Relaxed structures: Fm-3m KBr(100) on I-42d AgAlTe2(101)

4 cells of KBr(100) on 2 of AgAlTe2(101), with [001] along [010]; the film is strained by +3.9% and −3.2% in the plane and +0.3% along its normal. The learned potential PET-MAD placed the film on the substrate, for up to three pairs of terminations. DFT then relaxed up to 6 Å on each side of the interface, with the rest of the substrate held and the rest of the film rigid, and the same atoms of each slab alone.

The interface (16 Ag, 16 Al, 24 Br, 24 K and 32 Te atoms), relaxed in r2SCAN+rVV10:
112
Lattice="6.3378 0 0 0 13.5972 0 0 0 53.76" pbc="T T F"
Te 4.115 3.923 6.609
Te 0.946 10.721 6.609
Ag 6.101 2.425 7.427
Ag 2.933 9.223 7.427
Ag 5.958 5.281 8.079
Ag 2.79 12.079 8.079
Te 1.749 1.103 8.539
Te 4.918 7.901 8.539
Al 3.259 3.264 8.956
Al 0.09 10.063 8.956
Te 1.759 5.293 9.779
Te 4.928 12.092 9.779
Al 0.016 0.611 10.458
Al 3.185 7.41 10.458
Te 4.763 2.606 11.029
Te 1.594 9.405 11.029
Ag 0 4.735 11.861
Ag 3.169 11.534 11.861
Te 1.456 0.005 12.562
Te 4.625 6.804 12.562
Ag 3.169 2.074 13.262
Ag 0 8.873 13.262
Te 1.584 4.203 14.077
Te 4.753 11.002 14.077
Al 3.169 6.212 14.664
Al 0 13.011 14.664
Te 4.882 1.482 15.365
Te 1.713 8.281 15.365
Al 0 3.551 16.066
Al 3.169 10.35 16.066
Te 4.753 5.56 16.653
Te 1.584 12.359 16.653
Ag 3.169 0.89 17.468
Ag 0 7.689 17.468
Te 1.456 2.959 18.169
Te 4.625 9.758 18.169
Ag 3.169 5.028 18.87
Ag 0 11.827 18.87
Te 4.753 0.359 19.684
Te 1.584 7.157 19.684
Al 0 2.368 20.271
Al 3.169 9.166 20.271
Te 4.882 4.436 20.972
Te 1.713 11.235 20.972
Al 0 6.505 21.673
Al 3.169 13.304 21.673
Te 1.584 1.716 22.261
Te 4.753 8.514 22.261
Ag 3.177 3.841 23.11
Ag 6.307 10.654 23.132
Te 1.429 5.916 23.776
Te 4.616 12.766 23.767
Ag 3.335 7.794 24.548
Ag 0.125 1.132 24.561
Te 1.775 10.044 25.161
Te 4.798 3.26 25.284
Al 6.318 5.327 25.888
Al 3.145 12.23 25.882
Al 5.933 9.606 26.408
Te 1.629 0.521 26.816
Te 4.847 7.321 26.835
Al 3.041 2.703 27.142
Te 4.961 11.591 27.634
Te 1.61 4.745 27.791
Br 3.962 2.366 29.373
K 3.268 6.517 30.459
K 0.527 2.911 30.602
K 3.36 12.846 30.59
K 0.006 9.737 30.769
Br 0.067 6.36 30.933
Br 3.162 9.654 30.877
Br 0.229 13.212 30.914
Br 0.193 2.896 33.916
Br 3.275 6.174 33.942
Br 3.338 13.133 33.979
K 3.362 2.858 34.123
K 0.108 6.319 34.071
K 3.268 9.643 34.051
Br 0.096 9.703 34.061
K 0.168 13.051 34.066
K 0.135 2.851 37.307
Br 3.304 2.851 37.307
Br 0.135 6.25 37.307
K 3.304 6.25 37.307
K 0.135 9.649 37.307
Br 3.304 9.649 37.307
Br 0.135 13.049 37.307
K 3.304 13.049 37.307
Br 0.135 2.851 40.589
K 3.304 2.851 40.589
K 0.135 6.25 40.589
Br 3.304 6.25 40.589
Br 0.135 9.649 40.589
K 3.304 9.649 40.589
K 0.135 13.049 40.589
Br 3.304 13.049 40.589
K 0.143 2.856 43.873
Br 3.312 2.851 43.861
Br 0.143 6.251 43.861
K 3.312 6.255 43.873
Br 3.312 9.65 43.861
K 0.143 9.655 43.873
Br 0.143 13.049 43.861
K 3.312 13.054 43.873
K 3.306 2.852 47.12
K 0.137 6.251 47.12
K 3.306 9.65 47.12
K 0.137 13.049 47.12
Br 0.138 2.852 47.151
Br 3.306 6.251 47.151
Br 0.138 9.65 47.151
Br 3.306 13.049 47.151

The strained slab of Fm-3m KBr(100) alone (24 Br and 24 K atoms), relaxed in r2SCAN+rVV10:
48
Lattice="6.3378 0 0 0 13.5972 0 0 0 30.24" pbc="T T F"
Br 3.304 2.857 6.912
Br 0.137 6.257 6.929
Br 3.311 9.665 6.928
Br 0.135 13.056 6.924
K 0.131 2.857 6.954
K 3.306 6.253 6.952
K 0.14 9.656 6.957
K 3.301 13.052 6.958
K 3.306 2.841 10.194
Br 0.134 2.852 10.214
K 0.138 6.249 10.208
Br 3.305 6.248 10.21
Br 0.138 9.648 10.215
K 3.308 9.641 10.195
K 0.138 13.041 10.199
Br 3.304 13.047 10.215
K 0.135 2.851 13.485
Br 3.304 2.851 13.485
Br 0.135 6.25 13.485
K 3.304 6.25 13.485
K 0.135 9.649 13.485
Br 3.304 9.649 13.485
Br 0.135 13.049 13.485
K 3.304 13.049 13.485
Br 0.135 2.851 16.767
K 3.304 2.851 16.767
K 0.135 6.25 16.767
Br 3.304 6.25 16.767
Br 0.135 9.649 16.767
K 3.304 9.649 16.767
K 0.135 13.049 16.767
Br 3.304 13.049 16.767
Br 3.312 2.851 20.038
Br 0.143 6.251 20.038
Br 3.312 9.65 20.038
Br 0.143 13.049 20.038
K 0.143 2.856 20.05
K 3.312 6.255 20.05
K 0.143 9.655 20.05
K 3.312 13.054 20.05
Br 0.138 2.852 23.328
K 3.306 2.852 23.298
K 0.137 6.251 23.298
Br 3.306 6.251 23.328
Br 0.138 9.65 23.328
K 3.306 9.65 23.298
K 0.137 13.049 23.298
Br 3.306 13.049 23.328

The interface (16 Ag, 16 Al, 24 Br, 24 K and 32 Te atoms), relaxed in r2SCAN+rVV10:
112
Lattice="6.3378 0 0 0 13.5972 0 0 0 53.76" pbc="T T F"
Te 1.656 1.178 6.649
Te 4.825 7.977 6.649
Te 1.634 5.383 7.607
Te 4.803 12.182 7.607
Al 2.753 3.091 7.901
Al 5.922 9.889 7.901
Al 0.004 0.51 8.525
Al 3.173 7.308 8.525
Te 4.884 2.64 9.255
Te 1.715 9.439 9.255
Ag 0.147 4.862 9.903
Ag 3.316 11.66 9.903
Te 4.602 6.777 10.675
Te 1.433 13.576 10.675
Ag 3.149 2.061 11.354
Ag 6.318 8.859 11.354
Te 1.584 4.203 12.197
Te 4.753 11.002 12.197
Al 3.169 6.212 12.784
Al 0 13.011 12.784
Te 4.882 1.482 13.485
Te 1.713 8.281 13.485
Al 0 3.551 14.185
Al 3.169 10.35 14.185
Te 4.753 5.56 14.773
Te 1.584 12.359 14.773
Ag 3.169 0.89 15.587
Ag 0 7.689 15.587
Te 1.456 2.959 16.288
Te 4.625 9.758 16.288
Ag 3.169 5.028 16.989
Ag 0 11.827 16.989
Te 4.753 0.359 17.804
Te 1.584 7.157 17.804
Al 0 2.368 18.391
Al 3.169 9.166 18.391
Te 4.882 4.436 19.092
Te 1.713 11.235 19.092
Al 0 6.505 19.793
Al 3.169 13.304 19.793
Te 1.584 1.716 20.38
Te 4.753 8.514 20.38
Ag 3.169 3.845 21.195
Ag 0 10.643 21.195
Te 1.456 5.913 21.895
Te 4.625 12.712 21.895
Ag 0 1.184 22.596
Ag 3.169 7.982 22.596
Te 4.766 3.334 23.407
Te 1.617 10.12 23.406
Al 0.015 5.319 24.021
Al 3.214 12.104 24.02
Te 1.777 0.631 24.627
Te 4.916 7.427 24.674
Al 3.242 2.683 25.439
Al 0.071 9.48 25.444
Te 4.962 11.653 25.943
Te 1.619 4.705 26.022
Ag 6.101 0.785 26.406
Ag 2.816 7.229 26.393
Ag 3.146 10.086 27.012
Te 4.076 1.929 27.738
Ag 6.248 3.524 27.748
Te 1.011 8.767 27.733
Br 6.28 3.928 30.528
K 5.947 0.348 30.7
K 3.075 3.786 30.718
Br 2.976 7.125 30.711
K 2.753 10.587 30.737
K 6.121 7.317 30.769
Br 5.905 10.673 30.818
Br 2.761 0.335 30.877
K 2.853 0.379 34.044
Br 6.021 0.473 33.985
Br 2.949 3.808 33.965
K 6.119 3.822 33.976
K 2.919 7.209 33.985
Br 6.088 7.196 34
Br 2.842 10.577 34.01
K 6.012 10.649 34.024
Br 2.892 0.416 37.268
K 6.06 0.416 37.268
K 2.892 3.816 37.268
Br 6.06 3.816 37.268
Br 2.892 7.215 37.268
K 6.06 7.215 37.268
K 2.892 10.614 37.268
Br 6.06 10.614 37.268
K 2.892 0.416 40.55
Br 6.06 0.416 40.55
Br 2.892 3.816 40.55
K 6.06 3.816 40.55
K 2.892 7.215 40.55
Br 6.06 7.215 40.55
Br 2.892 10.614 40.55
K 6.06 10.614 40.55
Br 2.899 0.417 43.822
K 6.068 0.422 43.834
K 2.899 3.821 43.834
Br 6.068 3.816 43.822
Br 2.899 7.216 43.822
K 6.068 7.221 43.834
K 2.899 10.62 43.834
Br 6.068 10.615 43.822
K 2.893 0.417 47.081
Br 6.063 0.417 47.112
Br 2.894 3.817 47.112
K 6.062 3.817 47.081
K 2.893 7.216 47.081
Br 6.063 7.216 47.112
Br 2.894 10.615 47.112
K 6.062 10.615 47.081
